Relaxed structures: P4/nmm PrOI(001) on P42/mnm NiF2(100)

5 cells of PrOI(001) on 6 of NiF2(100), with [2-10] along [001]; the film is strained by +0.6% and −0.1% in the plane and +0.6% along its normal. The learned potential PET-MAD placed the film on the substrate, for up to three pairs of terminations. DFT then relaxed up to 6 Å on each side of the interface, with the rest of the substrate held and the rest of the film rigid, and the same atoms of each slab alone.

The interface (96 F, 20 I, 48 Ni, 20 O and 20 Pr atoms), relaxed in r2SCAN+rVV10:
204
Lattice="9.1733 0 0 0 9.2369 0 0 0 50.4" pbc="T T F"
F -0.001 1.661 6.865
F 3.057 1.661 6.865
F 6.115 1.661 6.865
F -0.001 6.279 6.865
F 3.057 6.279 6.865
F 6.115 6.279 6.865
Ni 1.528 2.248 7.842
Ni 4.586 2.248 7.842
Ni 7.644 2.248 7.842
Ni 1.528 6.866 7.842
Ni 4.586 6.866 7.842
Ni 7.644 6.866 7.842
F -0.001 3.317 8.692
F 3.057 3.317 8.692
F 6.115 3.317 8.692
F -0.001 7.935 8.692
F 3.057 7.935 8.692
F 6.115 7.935 8.692
F 1.528 0.944 9.283
F 4.585 0.944 9.283
F 7.643 0.944 9.283
F 1.528 5.562 9.283
F 4.585 5.562 9.283
F 7.643 5.562 9.283
Ni 3.056 0.002 10.163
Ni 6.114 0.002 10.163
Ni 9.172 0.002 10.163
Ni 3.056 4.62 10.163
Ni 6.114 4.62 10.163
Ni 9.172 4.62 10.163
F 1.528 3.695 11.049
F 4.586 3.695 11.049
F 7.644 3.695 11.049
F 1.528 8.313 11.049
F 4.586 8.313 11.049
F 7.644 8.313 11.049
F 0 1.394 11.558
F 3.058 1.394 11.558
F 6.116 1.394 11.558
F 0 6.013 11.558
F 3.058 6.013 11.558
F 6.116 6.013 11.558
Ni 1.529 2.309 12.451
Ni 4.587 2.309 12.451
Ni 7.644 2.309 12.451
Ni 1.529 6.928 12.451
Ni 4.587 6.928 12.451
Ni 7.644 6.928 12.451
F 0 3.22 13.362
F 3.058 3.22 13.362
F 6.115 3.22 13.362
F 0 7.839 13.362
F 3.058 7.839 13.362
F 6.115 7.839 13.362
F 1.529 0.911 13.849
F 4.587 0.911 13.849
F 7.644 0.911 13.849
F 1.529 5.529 13.849
F 4.587 5.529 13.849
F 7.644 5.529 13.849
Ni 0 0 14.76
Ni 3.058 0 14.76
Ni 6.115 0 14.76
Ni 0 4.618 14.76
Ni 3.058 4.618 14.76
Ni 6.115 4.618 14.76
F 1.529 3.707 15.671
F 4.587 3.707 15.671
F 7.644 3.707 15.671
F 1.529 8.326 15.671
F 4.587 8.326 15.671
F 7.644 8.326 15.671
F 0 1.398 16.158
F 3.058 1.398 16.158
F 6.115 1.398 16.158
F 0 6.017 16.158
F 3.058 6.017 16.158
F 6.115 6.017 16.158
Ni 1.529 2.309 17.069
Ni 4.587 2.309 17.069
Ni 7.644 2.309 17.069
Ni 1.529 6.928 17.069
Ni 4.587 6.928 17.069
Ni 7.644 6.928 17.069
F 0 3.22 17.98
F 3.058 3.22 17.98
F 6.115 3.22 17.98
F 0 7.839 17.98
F 3.058 7.839 17.98
F 6.115 7.839 17.98
F 1.529 0.911 18.467
F 4.587 0.911 18.467
F 7.644 0.911 18.467
F 1.529 5.529 18.467
F 4.587 5.529 18.467
F 7.644 5.529 18.467
Ni 0 0 19.378
Ni 3.058 0 19.378
Ni 6.115 0 19.378
Ni 0 4.618 19.378
Ni 3.058 4.618 19.378
Ni 6.115 4.618 19.378
F 1.532 3.696 20.275
F 4.587 3.696 20.269
F 7.641 3.698 20.276
F 1.531 8.313 20.272
F 4.587 8.314 20.275
F 7.643 8.314 20.264
F 0.002 1.381 20.804
F 3.059 1.381 20.805
F 6.118 1.387 20.8
F 0.004 5.995 20.804
F 3.058 5.997 20.807
F 6.112 6.001 20.803
Ni 1.533 2.32 21.698
Ni 4.589 2.325 21.696
Ni 7.644 2.321 21.699
Ni 1.53 6.939 21.699
Ni 4.585 6.939 21.699
Ni 7.646 6.944 21.688
F 0 3.283 22.543
F 3.064 3.275 22.575
F 6.112 3.276 22.578
F 0.001 7.888 22.575
F 3.058 7.904 22.556
F 6.118 7.893 22.566
F 1.531 0.999 23.172
F 4.601 1.006 23.171
F 7.653 0.998 23.174
F 1.54 5.616 23.176
F 4.576 5.615 23.173
F 7.631 5.633 23.157
Ni 3.055 4.591 24.038
Ni 6.105 4.618 24.02
Ni 9.167 4.604 23.985
Ni 0.009 9.213 24.022
Ni 3.075 9.224 24.011
Ni 6.122 9.217 24.016
F 1.504 3.818 24.891
F 7.643 3.894 24.919
F 1.555 8.475 24.917
F 4.596 8.487 24.938
F 4.591 3.938 25.008
F 7.645 8.526 24.972
I 3.976 1.27 27.886
I 2.16 4.996 27.93
I 5.845 6.784 27.895
I 7.671 3.079 27.98
I 0.308 8.661 27.973
Pr 6.747 0.34 29.828
Pr 1.238 2.186 29.83
Pr 4.912 4.037 29.821
Pr 8.578 5.884 29.83
Pr 3.075 7.73 29.822
O 2.161 0.342 31
O 8.579 1.263 31.017
O 5.823 2.187 30.999
O 3.077 3.112 30.998
O 0.326 4.037 31.003
O 6.743 4.959 31.006
O 3.994 5.884 30.996
O 1.242 6.807 31.008
O 7.659 7.728 31.003
O 4.909 8.653 30.996
Pr 3.993 1.265 32.179
Pr 7.662 3.112 32.179
Pr 2.158 4.959 32.179
Pr 5.827 6.807 32.179
Pr 0.324 8.654 32.179
I 6.742 0.337 34.049
I 1.239 2.185 34.049
I 4.908 4.032 34.049
I 8.577 5.879 34.049
I 3.073 7.727 34.049
I 3.991 1.263 37.266
I 7.66 3.111 37.266
I 2.156 4.958 37.266
I 5.826 6.805 37.266
I 0.322 8.653 37.266
Pr 6.743 0.34 39.139
Pr 1.24 2.187 39.139
Pr 4.909 4.035 39.139
Pr 8.578 5.882 39.139
Pr 3.074 7.73 39.139
O 2.161 0.338 40.35
O 8.582 1.264 40.351
O 5.83 2.186 40.35
O 3.078 3.111 40.351
O 0.326 4.033 40.35
O 6.747 4.959 40.351
O 3.995 5.88 40.35
O 1.243 6.806 40.351
O 7.665 7.728 40.35
O 4.912 8.653 40.351
Pr 3.998 1.264 41.552
Pr 7.667 3.112 41.552
Pr 2.163 4.959 41.552
Pr 5.832 6.807 41.552
Pr 0.328 8.654 41.552
I 6.746 0.339 43.484
I 1.242 2.186 43.484
I 4.911 4.033 43.484
I 8.58 5.881 43.484
I 3.076 7.728 43.484

The strained slab of P4/nmm PrOI(001) alone (20 I, 20 O and 20 Pr atoms), relaxed in r2SCAN+rVV10:
60
Lattice="9.1733 0 0 0 9.2369 0 0 0 28.8" pbc="T T F"
I 3.99 1.263 6.683
I 7.659 3.11 6.683
I 2.155 4.957 6.683
I 5.825 6.805 6.683
I 0.321 8.652 6.683
Pr 6.742 0.34 8.568
Pr 1.238 2.187 8.568
Pr 4.907 4.034 8.568
Pr 8.577 5.882 8.568
Pr 3.073 7.729 8.568
O 2.155 0.34 9.741
O 8.577 1.263 9.746
O 5.825 2.187 9.741
O 3.073 3.111 9.746
O 0.321 4.034 9.741
O 6.742 4.958 9.746
O 3.99 5.882 9.741
O 1.238 6.805 9.746
O 7.659 7.729 9.741
O 4.907 8.653 9.746
Pr 3.99 1.264 10.92
Pr 7.66 3.111 10.92
Pr 2.155 4.958 10.92
Pr 5.825 6.806 10.92
Pr 0.321 8.653 10.92
I 6.74 0.336 12.79
I 1.236 2.183 12.79
I 4.905 4.031 12.79
I 8.575 5.878 12.79
I 3.071 7.726 12.79
I 3.988 1.262 16.007
I 7.657 3.109 16.007
I 2.154 4.957 16.007
I 5.823 6.804 16.007
I 0.319 8.652 16.007
Pr 6.741 0.339 17.88
Pr 1.237 2.186 17.88
Pr 4.906 4.034 17.88
Pr 8.575 5.881 17.88
Pr 3.071 7.728 17.88
O 2.158 0.337 19.092
O 8.579 1.263 19.092
O 5.827 2.184 19.092
O 3.075 3.11 19.092
O 0.323 4.032 19.092
O 6.744 4.958 19.092
O 3.993 5.879 19.092
O 1.24 6.805 19.092
O 7.662 7.727 19.092
O 4.91 8.652 19.092
Pr 3.995 1.263 20.294
Pr 7.664 3.111 20.294
Pr 2.16 4.958 20.294
Pr 5.83 6.805 20.294
Pr 0.326 8.653 20.294
I 6.743 0.338 22.226
I 1.239 2.185 22.226
I 4.908 4.032 22.226
I 8.578 5.88 22.226
I 3.074 7.727 22.226
